Relaxed structures from a DFT study of one CO2 molecule in hydrogenated amorphous carbon (a-C:H) with 36% H (modelled as C96H54)

They can include metastable forms, forms that only their symmetry keeps from distorting, and reference structures, such as a clean host or a free molecule. Many lattices were held, and may come from another functional. Learned potentials proposed many of the starting structures, and made any amorphous part.

A cell of the film with one added CO2 (97 C, 54 H and 2 O atoms), relaxed in r2SCAN+rVV10:
153
Lattice="10.7473 0.3536 -0.4012 0.3643 10.5451 0.0131 -0.4098 0.0125 10.3852" pbc="T T T"
C 3.873 3.24 -0.134
H 1.148 2.853 0
C 9.97 5.785 -0.045
O 2.106 0.714 0.207
C 3.37 7.861 0.178
C 0.39 7.968 0.205
C 9.725 10.309 0.188
H 5.793 2.447 0.348
C 6.391 5.468 0.278
C 7.706 5.786 0.273
C 8.074 8.295 0.398
H 3.5 2.416 0.472
H 3.868 4.113 0.531
H 1.202 4.946 0.461
H 10.486 1.586 0.566
C 2.993 0.188 0.75
H 2.591 5.987 0.747
C 10.286 8.052 0.781
C 6.652 8.713 0.771
C 5.446 6.548 0.9
C 9.68 1.006 1.03
H 8.793 1.656 1.014
C 9.241 9.09 1.02
C 8.264 6.91 1.065
C 9.778 6.699 1.151
H 3.228 8.157 1.22
H 6.652 9.705 1.238
O 4.277 10.23 1.262
H 4.632 6.055 1.442
C 6.181 7.598 1.791
H 4.154 1.591 2.245
C 7.505 7.091 2.318
C 9.993 0.779 2.533
C 10.303 6.27 2.496
C 8.87 9.319 2.456
H 1.557 1.906 2.702
H 3.555 3.742 2.753
H 0.366 5.191 2.841
H 7.406 6.176 2.914
H 4.83 8.993 2.878
H 9.826 1.753 3.01
C 5.529 8.179 3.063
C 1.742 0.968 3.239
H 5.84 2.88 3.196
H 10.572 3.85 3.231
C 8.023 8.226 3.183
C 9.327 10.372 3.158
C 0.712 0.099 3.32
H 5.076 0.508 3.274
C 4.361 1.338 3.282
H 4.426 5.842 3.424
H 8.029 3.782 3.486
H 7.766 2.002 3.578
H 4.981 7.426 3.633
C 5 2.593 3.844
C 3.95 3.711 3.777
C 9.991 6.699 3.751
C 6.727 8.643 3.861
H 1.232 9.702 3.865
C 3.052 0.936 4.027
H 1.86 3.361 4.131
C 4.644 4.996 4.061
C 10.065 3.919 4.184
C 9.046 7.754 4.177
C 8.72 3.904 4.311
C 7.672 1.369 4.444
C 8.632 10.719 4.433
H 3.528 10.467 4.457
C 2.773 3.347 4.737
C 10.684 6.146 4.918
C 5.569 5.044 5.02
C 6.807 9.192 5.064
H 6.161 5.942 5.202
C 2.931 1.907 5.253
C 5.45 2.477 5.292
H 2.244 5.295 5.29
C 9.189 8.498 5.302
H 0.808 1.479 5.391
C 10.638 4.628 5.391
C 8.191 9.643 5.504
C 6.741 1.652 5.551
C 8.338 4.19 5.684
H 5.943 9.379 5.7
H 6.356 0.679 5.795
C 2.466 4.372 5.834
H 0.433 8.839 5.786
C 5.735 3.872 5.934
C 1.683 1.513 6.046
C 10.553 8.481 5.959
C 4.263 1.836 6.091
C 0.3 6.703 6.236
H 4.452 0.766 6.27
H 10.073 10.79 6.328
C 9.458 4.562 6.351
H 1.812 0.503 6.474
C 7.165 3.776 6.539
C 1.197 3.958 6.583
H 3.655 5.844 6.751
C 7.366 2.253 6.91
C 3.446 4.801 6.972
C 8.188 10.079 7.047
C 1.492 2.508 7.144
H 5.268 6.62 7.144
C 4.751 4.022 7.18
C 8.853 1.82 7.345
H 7.385 5.732 7.269
C 9.518 10.851 7.273
C 4.227 2.574 7.462
C 0.767 6.282 7.484
H 8.274 9.102 7.535
C 9.82 2.713 7.664
C 7.156 4.743 7.694
C 9.612 4.242 7.823
C 1.149 4.91 7.798
C 7.045 10.741 7.833
C 6.457 1.529 7.947
C -0.018 8.413 7.866
C 2.798 2.456 8.004
C 5.697 4.788 8.225
C 5.342 6.274 8.181
C 10.338 9.866 8.166
C 0.522 2.106 8.302
C 2.586 4.821 8.309
H 2.757 1.434 8.416
C 0.55 7.219 8.433
H 6.414 10.059 8.386
H 0.719 1.062 8.555
C 5.128 2.001 8.599
H 6.209 6.8 8.581
C 8.304 4.416 8.653
H 4.68 1.055 8.941
C 0.201 4.394 8.898
H 8.122 3.404 9.038
C 4.163 6.609 9.006
C 2.506 3.442 9.091
C 2.986 5.989 9.122
H 5.91 8.462 9.053
C 0.975 3.147 9.355
C 5.746 4.274 9.685
H 7.83 8.258 9.7
H 4.768 9.566 9.749
C 10.508 9.784 9.688
H 6.717 3.814 9.788
C 4.937 2.99 9.876
C 8.407 5.293 9.861
C 0.7 6.869 9.858
H 2.636 8.687 9.896
H 8.5 10.614 9.901
C 5.32 8.648 9.95
C 0.111 5.381 10.094
C 2.18 6.635 10.232
C 4.382 7.489 10.184
H 0.619 10.046 10.335

A cell of the film with one added CO2 (97 C, 54 H and 2 O atoms), relaxed in r2SCAN+rVV10:
153
Lattice="10.7473 0.3536 -0.4012 0.3643 10.5451 0.0131 -0.4098 0.0125 10.3852" pbc="T T T"
C 9.997 5.821 -0.088
H 1.191 2.869 0.007
C 9.787 10.354 0.129
C 6.429 5.481 0.245
C 7.74 5.811 0.23
C 3.432 7.809 0.178
C 0.455 8.006 0.177
H 3.535 2.223 0.313
H 5.844 2.447 0.313
C 8.095 8.332 0.336
H 1.213 4.97 0.449
H 10.594 1.593 0.534
H 3.853 3.93 0.626
H 2.629 5.935 0.695
C 10.318 8.093 0.727
C 6.677 8.742 0.737
H 8.872 1.775 0.778
C 9.711 1.084 0.943
C 5.494 6.559 0.86
C 8.295 6.947 1.012
C 9.274 9.138 0.955
C 9.808 6.74 1.103
H 3.396 7.96 1.245
H 6.693 9.724 1.23
H 4.679 6.067 1.402
O 2.991 10.233 1.363
C 6.222 7.618 1.747
H 4.119 1.408 2.197
C 2.61 9.496 2.192
C 7.548 7.123 2.272
H 1.653 1.905 2.413
C 10.333 6.299 2.45
C 8.885 9.373 2.389
C 9.855 0.957 2.48
H 3.521 3.755 2.726
H 4.957 9.118 2.732
H 0.381 5.204 2.787
H 9.521 1.924 2.876
H 7.46 6.208 2.868
C 5.565 8.246 2.99
O 2.313 8.687 2.985
H 5.797 2.832 3.124
C 8.067 8.263 3.129
C 9.271 10.458 3.081
C 1.638 1.172 3.225
H 10.608 3.866 3.214
C 4.288 1.295 3.273
H 4.974 0.449 3.397
H 4.457 5.847 3.372
C 0.517 0.468 3.469
H 7.693 2.042 3.549
H 8.06 3.804 3.457
H 4.919 7.567 3.554
C 3.939 3.718 3.74
C 10.029 6.725 3.708
C 4.965 2.572 3.79
C 6.766 8.669 3.811
C 2.951 1.015 4.02
C 4.661 4.996 4.009
H 1.853 3.393 4.127
C 9.098 7.799 4.122
C 10.094 3.94 4.161
C 8.75 3.92 4.285
H 0.944 10.268 4.275
C 7.64 1.401 4.411
H 3.333 10.536 4.435
C 8.616 10.761 4.38
C 2.771 3.383 4.726
C 10.706 6.163 4.888
C 5.583 5.044 4.971
C 6.842 9.202 5.022
H 6.182 5.94 5.143
C 9.236 8.541 5.248
C 2.915 1.95 5.251
C 5.44 2.481 5.252
H 2.255 5.33 5.291
H 0.799 1.52 5.432
C 10.662 4.644 5.373
C 6.728 1.661 5.524
C 8.222 9.673 5.456
C 8.364 4.201 5.658
H 5.975 9.379 5.658
H 6.352 0.687 5.778
C 2.483 4.401 5.822
H 0.501 8.832 5.765
C 5.747 3.88 5.894
C 10.59 8.497 5.93
C 1.688 1.544 6.062
C 4.26 1.852 6.064
H 4.437 0.778 6.233
C 0.317 6.713 6.215
C 9.482 4.575 6.33
H 10.115 10.809 6.286
H 1.835 0.533 6.48
C 7.184 3.784 6.502
C 1.219 3.977 6.575
H 3.682 5.856 6.738
C 7.384 2.265 6.873
C 3.472 4.812 6.952
C 8.229 10.098 7.004
H 5.308 6.627 7.095
C 9.196 0.323 7.218
C 1.515 2.528 7.152
C 4.775 4.033 7.15
H 7.415 5.737 7.233
C 8.885 1.834 7.306
C 4.251 2.584 7.44
C 0.795 6.295 7.462
H 8.319 9.115 7.48
C 9.848 2.723 7.652
C 7.181 4.751 7.66
C 9.641 4.252 7.802
C 1.179 4.925 7.786
C 0.023 8.432 7.838
C 7.091 10.754 7.804
C 6.491 1.54 7.916
C 2.824 2.469 7.995
C 5.382 6.296 8.136
C 10.394 9.894 8.129
C 5.726 4.803 8.193
C 0.55 2.118 8.31
C 2.623 4.827 8.292
H 2.784 1.447 8.41
C 0.595 7.239 8.407
H 6.47 10.071 8.364
H 6.244 6.837 8.535
H 0.759 1.074 8.571
C 5.16 2.005 8.568
C 8.33 4.429 8.624
H 4.715 1.059 8.91
C 0.231 4.409 8.886
H 8.147 3.42 9.017
C 4.204 6.628 8.959
H 5.804 8.668 9.011
C 2.538 3.449 9.084
C 3.034 5.994 9.087
C 1.007 3.161 9.355
H 7.834 8.29 9.635
C 5.765 4.288 9.656
C 10.593 9.834 9.652
C 4.968 2.985 9.85
H 6.736 3.825 9.755
C 8.437 5.318 9.821
C 0.752 6.887 9.833
H 8.581 10.642 9.814
H 4.649 9.618 9.935
H 2.668 8.699 10.017
C 5.281 8.724 9.967
C 0.139 5.406 10.069
C 4.424 7.489 10.143
C 3.486 3.167 10.235
C 2.229 6.612 10.202
H 0.718 10.11 10.289

A cell of the film with one added CO2 (97 C, 54 H and 2 O atoms), relaxed in r2SCAN+rVV10:
153
Lattice="10.3163 0.1272 0.0438 0.1271 10.4999 -0.0639 0.0438 -0.0637 10.2282" pbc="T T T"
C 4.466 6.597 0.024
C 3.791 0.313 0.087
C 6.373 8.512 0.087
C 8.235 10.035 0.132
C 5.032 4.1 0.245
C 9.701 10.379 0.237
H 9.635 0.952 0.452
H 6.405 1.625 0.537
H 3.891 7.399 0.491
C 0.98 8.383 0.744
H 8.824 2.924 0.908
C 2.281 9.183 0.852
C 4.749 0.362 1.033
H 3.824 2.562 0.957
C 4.481 5.415 0.972
C 8.821 6.752 1.044
C 7.799 5.577 1.213
C 5.622 1.6 1.293
C 4.81 2.923 1.267
C 2.982 5.211 1.304
C 10.183 6.306 1.413
C 6.549 6.436 1.432
C 0.975 6.955 1.397
H 0.27 1.726 1.513
C 10.228 9.567 1.458
H 7.247 3.021 1.646
C 6.496 9.001 1.56
C 7.789 9.936 1.592
H 0.283 4.078 1.696
C 5.155 9.667 1.811
C 8.311 3.087 1.861
C 5.348 5.834 2.076
C 2.182 6.378 2.083
C 10.037 5.031 2.201
C 8.442 7.656 2.197
C 8.923 9.061 2.16
C 2.737 9.534 2.204
H 2.332 3.272 2.317
C 8.482 4.581 2.296
H 2.886 7.186 2.272
C 6.93 7.685 2.257
C 3.049 4.095 2.445
H 4.849 6.727 2.437
C 10.245 1.488 2.53
C 4.129 9.138 2.492
C 7.59 0.68 2.627
C 6.256 1.349 2.624
C 4.461 3.532 2.644
C 0.469 10.377 2.605
C 8.707 1.868 2.782
C 1.876 10.107 3.048
H 8.819 7.185 3.106
H 0.505 1.94 3.207
C 5.27 4.822 3.23
H 4.31 8.302 3.162
H 8.988 9.294 3.218
H 6.568 7.607 3.293
C 0.343 5.213 3.526
C 1.756 5.81 3.486
H 7.675 0.175 3.592
H 10.237 10.217 3.555
C 5.59 1.624 3.763
C 4.429 2.512 3.755
C 7.988 4.696 3.786
C 2.831 4.801 3.804
H 4.044 6.536 3.847
H 10.039 6.147 3.97
C 4.188 5.496 4.139
H 8.178 5.723 4.077
H 6.407 3.37 4.231
C 6.466 4.447 4.19
H 1.772 6.641 4.196
C 8.657 2.242 4.309
C 0.118 4.02 4.376
C 2.292 10.288 4.491
H 3.211 0.104 4.562
C 8.965 3.763 4.611
H 9.489 1.668 4.747
C 3.552 2.639 4.77
C 1.117 3.34 4.942
C 2.548 3.759 4.878
H 6.322 0.105 5.033
H 1.576 0.585 5.028
C 6.206 1.189 5.07
H 4.173 8.411 5.199
H 8.881 8.728 5.199
C 7.489 1.946 5.291
C 2.158 9.023 5.289
H 9.118 6.566 5.397
H 0.901 2.454 5.54
C 4.747 5.527 5.531
H 7.276 9.405 5.517
H 3.593 1.961 5.617
C 5.956 4.924 5.616
C 3.178 8.189 5.591
H 1.162 8.779 5.668
H 5.549 1.405 5.918
H 2.758 4.231 5.857
C 8.258 6.413 6.038
C 8.09 8.824 5.951
C 8.697 3.825 6.123
C 7.652 2.744 6.347
C 7.594 7.493 6.417
H 1.037 5.477 6.474
H 9.623 3.563 6.646
C 3.094 7.107 6.557
C 4.005 6.078 6.665
C 8.143 5.133 6.767
C 6.62 4.731 6.994
C 0.92 6.225 7.254
H 5.707 8.007 7.331
C 8.553 9.435 7.269
H 8.613 10.53 7.252
C 6.804 3.273 7.386
C 1.922 7.166 7.469
H 9.538 9.035 7.519
C 6.716 7.707 7.648
O 2.367 2.195 7.838
H 4.016 4.292 7.804
C 4.277 5.353 7.97
H 2.527 10.022 7.973
C 8.909 5.471 8.062
C 10.08 6.421 8.061
C 7.462 8.952 8.246
C 5.871 5.301 8.256
H 3.796 8.871 8.255
H 6.735 9.774 8.3
C 1.364 2.308 8.429
H 9.31 4.528 8.451
C 1.819 8.091 8.528
C 2.817 9.195 8.645
C 6.646 3.041 8.691
C 6.591 6.554 8.717
O 0.357 2.418 9.013
H 6.963 2.103 9.139
C 7.967 6.06 9.116
C 10.005 7.314 9.13
C 3.607 5.793 9.261
C 6.282 4.269 9.503
C 0.794 7.954 9.477
H 3.761 1.083 9.609
H 1.904 4.473 9.551
H 10.31 10.114 9.552
H 4.335 3.767 9.728
C 7.821 8.638 9.694
C 8.687 7.26 9.84
H 5.74 9.111 9.775
H 7.618 0.255 9.871
H 8.418 4.126 9.926
C 2.672 5.103 9.995
C 2.998 9.669 10.041
C 7.657 4.888 10.065
C 5.989 6.992 10.149

A cell of the film with one added CO2 (97 C, 54 H and 2 O atoms), relaxed in r2SCAN+rVV10:
153
Lattice="10.3163 0.1272 0.0438 0.1271 10.4999 -0.0639 0.0438 -0.0637 10.2282" pbc="T T T"
C 4.462 6.604 0.013
C 3.763 0.311 0.101
C 6.365 8.524 0.087
C 8.232 10.038 0.144
C 5.028 4.103 0.224
C 9.698 10.374 0.243
H 9.644 0.95 0.448
H 6.397 1.614 0.507
H 3.888 7.403 0.487
C 0.964 8.379 0.77
H 3.828 2.564 0.935
H 8.837 2.941 0.904
C 2.261 9.18 0.887
C 4.734 0.37 1.033
C 4.479 5.414 0.953
C 8.811 6.753 1.055
C 4.814 2.923 1.245
C 7.79 5.581 1.216
C 5.622 1.6 1.272
C 2.981 5.2 1.279
C 10.173 6.304 1.417
C 6.541 6.443 1.425
C 0.965 6.949 1.403
H 0.288 1.72 1.504
C 10.212 9.564 1.472
H 7.255 3.019 1.631
C 6.482 9.01 1.562
C 7.784 9.942 1.6
H 0.273 4.074 1.679
C 5.14 9.681 1.812
C 8.316 3.096 1.855
C 5.343 5.831 2.058
C 2.181 6.366 2.062
C 10.033 5.026 2.191
H 2.886 7.174 2.244
C 8.428 7.657 2.205
C 8.908 9.06 2.172
C 2.714 9.534 2.24
H 2.34 3.259 2.294
C 8.479 4.587 2.295
C 6.914 7.688 2.257
C 3.053 4.085 2.422
H 4.84 6.722 2.418
C 10.255 1.493 2.523
C 4.118 9.146 2.491
C 7.6 0.696 2.618
C 6.269 1.362 2.6
C 4.467 3.528 2.624
C 0.445 10.374 2.611
C 8.721 1.885 2.774
H 8.8 7.189 3.117
H 4.332 8.285 3.112
C 1.835 10.081 3.081
H 0.523 1.941 3.197
C 5.273 4.819 3.21
H 8.969 9.287 3.231
H 6.551 7.605 3.288
C 0.351 5.208 3.507
C 1.761 5.796 3.459
H 7.681 0.198 3.588
H 10.191 10.238 3.554
C 5.616 1.644 3.743
C 4.441 2.511 3.739
C 7.995 4.712 3.784
C 2.834 4.789 3.779
H 4.053 6.513 3.793
H 10.052 6.148 3.951
C 4.187 5.484 4.111
H 8.181 5.741 4.069
H 6.412 3.388 4.236
C 6.469 4.463 4.183
H 1.767 6.625 4.167
C 8.684 2.272 4.302
C 0.132 4.031 4.37
C 2.157 10.281 4.537
H 3.076 0.103 4.644
C 8.983 3.788 4.61
H 3.538 7.987 4.649
H 9.514 1.696 4.739
C 3.561 2.633 4.754
C 1.125 3.349 4.944
C 2.557 3.753 4.861
H 6.455 0.181 5.011
H 1.438 0.612 4.999
C 6.263 1.248 5.044
O 5.455 8.827 5.135
C 7.524 2.001 5.272
H 9.182 6.544 5.414
C 2.821 8.026 5.449
H 9.199 8.663 5.388
C 1.974 9.082 5.447
H 7.637 9.468 5.418
C 4.731 5.539 5.505
H 3.612 1.959 5.607
H 0.906 2.487 5.576
C 5.95 4.952 5.602
H 2.776 4.231 5.835
H 5.611 1.468 5.887
C 8.304 6.426 6.038
C 8.307 8.839 6.001
C 5.049 9.519 5.984
C 8.721 3.853 6.125
H 1.216 9.161 6.225
C 7.681 2.776 6.343
C 7.687 7.532 6.421
H 0.998 5.471 6.493
C 2.991 7.067 6.521
H 9.65 3.605 6.649
C 3.976 6.103 6.626
C 8.147 5.151 6.763
O 4.686 10.246 6.823
C 6.621 4.758 6.976
C 0.891 6.21 7.283
H 5.762 7.984 7.335
C 8.63 9.468 7.35
H 8.535 0.064 7.385
C 6.809 3.298 7.367
C 1.896 7.135 7.514
C 6.78 7.726 7.644
H 9.602 9.106 7.688
H 4.019 4.336 7.768
C 4.283 5.396 7.946
H 2.61 9.931 7.988
C 8.895 5.47 8.075
C 10.061 6.413 8.091
C 5.873 5.328 8.237
C 7.491 8.969 8.263
H 6.761 9.788 8.307
H 3.814 8.74 8.384
H 9.291 4.518 8.453
C 1.814 8.048 8.577
C 6.645 3.061 8.671
C 6.606 6.568 8.712
C 2.834 9.122 8.7
H 6.964 2.123 9.117
C 7.961 6.06 9.128
C 3.605 5.807 9.244
C 9.989 7.31 9.155
C 6.275 4.282 9.489
H 1.956 4.417 9.506
C 0.78 7.938 9.511
H 3.707 1.073 9.616
H 10.308 10.095 9.563
H 4.331 3.769 9.708
C 7.818 8.644 9.71
H 5.739 9.128 9.771
H 7.614 0.257 9.882
H 8.404 4.128 9.931
C 8.675 7.262 9.856
C 2.679 5.091 9.965
C 7.646 4.892 10.07
C 5.985 7.005 10.14
C 2.982 9.651 10.075

A cell of the film with one added CO2 (97 C, 54 H and 2 O atoms), relaxed in r2SCAN+rVV10:
153
Lattice="10.3163 0.1272 0.0438 0.1271 10.4999 -0.0639 0.0438 -0.0637 10.2282" pbc="T T T"
C 4.579 6.572 0.013
C 3.904 0.288 0.076
C 6.485 8.486 0.076
C 8.348 10.009 0.121
C 5.144 4.074 0.234
C 9.813 10.354 0.226
H 9.747 0.927 0.442
H 6.518 1.599 0.527
H 4.004 7.374 0.48
C 1.092 8.358 0.733
C 2.393 9.157 0.841
H 3.936 2.537 0.945
H 8.934 2.898 0.897
C 4.862 0.336 1.022
C 4.593 5.389 0.961
C 8.934 6.726 1.033
C 7.911 5.552 1.202
C 5.734 1.574 1.282
C 4.922 2.897 1.256
C 3.094 5.186 1.293
C 10.295 6.28 1.402
C 6.661 6.41 1.421
C 1.087 6.929 1.386
C 10.34 9.541 1.447
H 0.382 1.701 1.502
C 6.609 8.975 1.548
H 7.358 2.996 1.638
C 7.901 9.911 1.581
H 0.395 4.052 1.684
C 5.267 9.641 1.8
C 8.422 3.061 1.85
C 5.46 5.808 2.064
C 2.295 6.353 2.072
C 9.035 9.035 2.149
C 10.15 5.005 2.19
C 8.555 7.63 2.186
C 7.042 7.659 2.246
C 2.849 9.508 2.193
H 2.444 3.247 2.305
C 8.595 4.555 2.285
H 2.998 7.16 2.261
C 3.161 4.07 2.433
H 4.962 6.701 2.426
C 0.041 1.335 2.475
C 4.241 9.112 2.481
C 7.702 0.654 2.616
C 6.367 1.323 2.613
C 4.573 3.506 2.633
C 0.582 10.351 2.594
C 8.818 1.842 2.771
C 1.988 10.081 3.037
H 8.931 7.16 3.095
H 0.617 1.914 3.196
C 5.382 4.797 3.219
H 4.422 8.276 3.151
H 9.1 9.269 3.207
H 6.681 7.582 3.282
C 0.455 5.187 3.514
C 1.868 5.785 3.475
H 10.349 10.191 3.544
H 7.787 0.149 3.581
C 4.541 2.486 3.744
C 5.702 1.598 3.752
C 8.101 4.67 3.775
C 2.943 4.775 3.793
H 4.157 6.51 3.835
H 10.151 6.121 3.959
C 4.3 5.47 4.128
H 8.29 5.697 4.066
H 6.519 3.345 4.219
C 6.579 4.421 4.179
H 1.884 6.615 4.185
C 8.769 2.216 4.299
C 0.23 3.995 4.364
C 2.404 10.263 4.48
H 3.323 0.078 4.551
C 9.078 3.737 4.6
H 9.601 1.642 4.737
C 3.663 2.614 4.759
C 1.229 3.314 4.932
C 2.66 3.733 4.867
H 6.433 0.08 5.022
H 1.689 0.559 5.016
C 6.318 1.163 5.059
H 4.284 8.386 5.187
H 8.996 8.701 5.189
C 7.601 1.92 5.28
C 2.269 8.998 5.277
H 9.232 6.539 5.386
H 1.014 2.429 5.53
C 4.86 5.502 5.52
H 7.391 9.38 5.505
H 3.704 1.936 5.607
C 6.068 4.898 5.605
C 3.29 8.164 5.58
H 1.274 8.754 5.657
H 2.871 4.205 5.846
H 5.661 1.38 5.907
C 8.204 8.798 5.94
C 8.371 6.387 6.027
C 8.81 3.799 6.112
C 7.765 2.718 6.336
C 7.707 7.467 6.406
H 1.15 5.45 6.464
C 3.206 7.082 6.546
H 9.736 3.537 6.635
C 4.118 6.053 6.654
C 8.256 5.107 6.756
C 6.733 4.706 6.982
C 1.033 6.199 7.244
H 8.726 10.504 7.241
H 5.82 7.982 7.319
C 8.666 9.41 7.258
C 6.916 3.248 7.375
C 2.034 7.14 7.458
H 9.651 9.01 7.509
C 6.829 7.681 7.637
O 2.483 2.164 7.835
H 4.128 4.267 7.793
C 4.39 5.328 7.958
C 10.192 6.395 8.05
H 2.634 9.999 7.964
C 9.021 5.445 8.052
C 5.984 5.275 8.245
H 3.906 8.85 8.24
C 7.574 8.926 8.235
H 6.848 9.749 8.289
C 1.491 2.285 8.442
H 9.422 4.501 8.441
C 1.93 8.066 8.517
C 2.927 9.171 8.633
C 6.757 3.015 8.68
C 6.704 6.528 8.706
O 0.496 2.404 9.044
H 7.073 2.077 9.128
C 8.079 6.034 9.105
C 10.117 7.288 9.119
C 3.72 5.769 9.25
C 6.394 4.243 9.492
H 2.013 4.454 9.54
C 0.906 7.929 9.466
H 10.422 10.089 9.541
H 3.874 1.057 9.598
H 4.446 3.742 9.717
C 7.934 8.612 9.682
C 8.8 7.234 9.829
H 5.852 9.086 9.764
H 7.73 0.229 9.86
H 8.53 4.1 9.915
C 2.784 5.08 9.984
C 3.11 9.644 10.03
C 7.769 4.862 10.055
C 6.102 6.966 10.138

A cell of the film with one added CO2 (97 C, 54 H and 2 O atoms), relaxed in r2SCAN+rVV10:
153
Lattice="10.3738 -0.4074 0.0227 -0.4017 10.5563 0.1752 0.0237 0.1785 10.1646" pbc="T T T"
C 5.781 2.349 0.223
C 5.978 4.847 0.218
C 5.143 7.239 0.176
C 3.76 9.339 0.33
C 4.993 3.711 0.367
H 1.297 9.42 0.357
C 4.988 1.063 0.638
C 3.41 1.425 0.557
H 9.637 5.972 0.605
C 0.771 2.235 0.849
H 6.675 2.432 0.846
C 6.175 6.232 0.797
H 7.226 8.927 0.827
H 10.139 2.251 0.923
C 8.707 6.427 0.944
H 2.094 6.401 0.978
H 2.849 0.642 1.072
C 3.165 6.279 1.123
H 3.049 9.708 1.068
C 3.076 2.685 1.24
C 4.563 8.344 1.153
H 1.241 7.992 1.332
H 0.733 1.286 1.416
C 1.831 3.112 1.432
C 4.101 3.683 1.545
H 1.106 5.133 1.926
C 6.948 8.938 1.883
C 5.432 0.317 1.978
C 3.32 4.946 1.977
C 5.466 9.3 2.047
H 7.425 1.165 2.111
C 3.708 7.419 2.09
C 1.864 4.405 2.23
C 8.582 6.964 2.164
C 6.166 6.457 2.343
C 1.405 8.322 2.343
H 4.733 3.344 2.374
H 10 9.096 2.42
H 7.609 9.669 2.357
H 4.557 0.284 2.633
C 7.242 7.571 2.583
C 6.562 0.966 2.761
H 6.566 5.555 2.832
H 9.502 4.367 2.9
C 2.586 8.071 2.924
C 0.146 8.762 3.018
C 4.713 6.711 3.051
C 9.734 7.059 3.059
H 5.25 9.022 3.083
C 3.988 5.327 3.331
O 2.605 0.821 3.402
H 8.356 2.856 3.428
H 6.922 0.191 3.455
H 4.841 4.671 3.533
C 6.385 2.137 3.677
C 1.83 4.183 3.744
H 7.294 7.788 3.659
H 2.214 3.165 3.843
C -0.111 6.507 3.794
C 9.806 4.712 3.895
C 7.435 2.896 3.999
H 0.071 3.177 4.311
C 2.102 1.191 4.388
H 4.509 3.016 4.354
C 2.952 4.963 4.401
H 0.766 6.747 4.395
C 4.891 7.357 4.392
C 2.685 8.348 4.371
C 0.314 9.251 4.443
C 0.481 4.188 4.469
H 8.913 4.668 4.51
H 0.088 10.319 4.526
C 5.29 2.325 4.689
H 4.776 1.384 4.902
H 5.819 7.141 4.923
C 3.898 7.98 5.066
H 9.904 8.38 5.08
C 1.636 8.922 5.061
O 1.587 1.565 5.368
C 7.373 3.472 5.389
H 9.052 2.166 5.502
H 7.343 4.568 5.45
H 5.561 10.348 5.6
C 3.085 4.727 5.735
H 5.053 5.51 5.788
H 8.736 6.664 5.752
C 6.064 2.862 5.926
C 0.643 4.266 5.97
C 6.701 0.263 6.064
H 3.61 10.396 6.086
C 8.564 2.853 6.204
H 7.745 9.237 6.203
C 1.795 9.377 6.421
H 3.784 2.058 6.547
C 1.903 4.256 6.54
C 4.387 4.983 6.476
C 4.034 8.354 6.528
H 9.667 0.703 6.6
C 7.451 10.221 6.564
C 6.508 1.587 6.745
C 8.503 6.249 6.728
H 5.099 8.589 6.691
C 9.733 3.743 6.816
C 3.233 9.632 6.787
C 5.172 3.682 6.937
H -0.251 9.46 6.938
C 8.766 0.527 7.21
C 0.765 9.706 7.231
H 2.458 1.186 7.313
C 7.935 1.88 7.273
C 9.097 5.041 7.301
C 4.303 2.507 7.388
H 7.032 7.664 7.51
C 4.065 5.914 7.632
C 7.609 6.751 7.614
C 3.707 7.325 7.593
C 5.471 1.602 7.924
C 2.076 3.657 7.904
H 9.801 1.98 7.983
C 2.642 0.645 8.233
C 9.996 3.02 8.163
C 3.358 10.161 8.193
C 5.711 3.908 8.371
C 9.293 -0.067 8.543
C 4.999 0.312 8.505
C 3.35 3.012 8.487
C 0.991 3.249 8.598
C 8.628 4.879 8.558
H 8.942 9.399 8.581
C 1.016 10.335 8.58
C 7.737 2.402 8.707
C 6.231 2.568 8.904
C 4.022 5.492 8.918
C 7.583 5.913 8.87
C 3.373 7.71 8.854
C 0.357 0.662 9.107
C 8.816 3.491 9.067
C 6.432 4.997 9.102
C 4.349 4.056 9.163
H 8.538 0.041 9.329
C 2.739 1.774 9.303
C 3.005 9.069 9.259
H 8.008 1.592 9.387
H 0.915 8.296 9.387
C 1.176 2.072 9.527
H 5.628 7.889 9.467
C 1.479 9.228 9.515
C 5.003 0.129 9.828
C 3.843 6.661 9.877
H 7.539 7.783 9.884
H 0.238 0.223 10.104
H 9.019 3.462 10.14
C 7.574 6.737 10.202
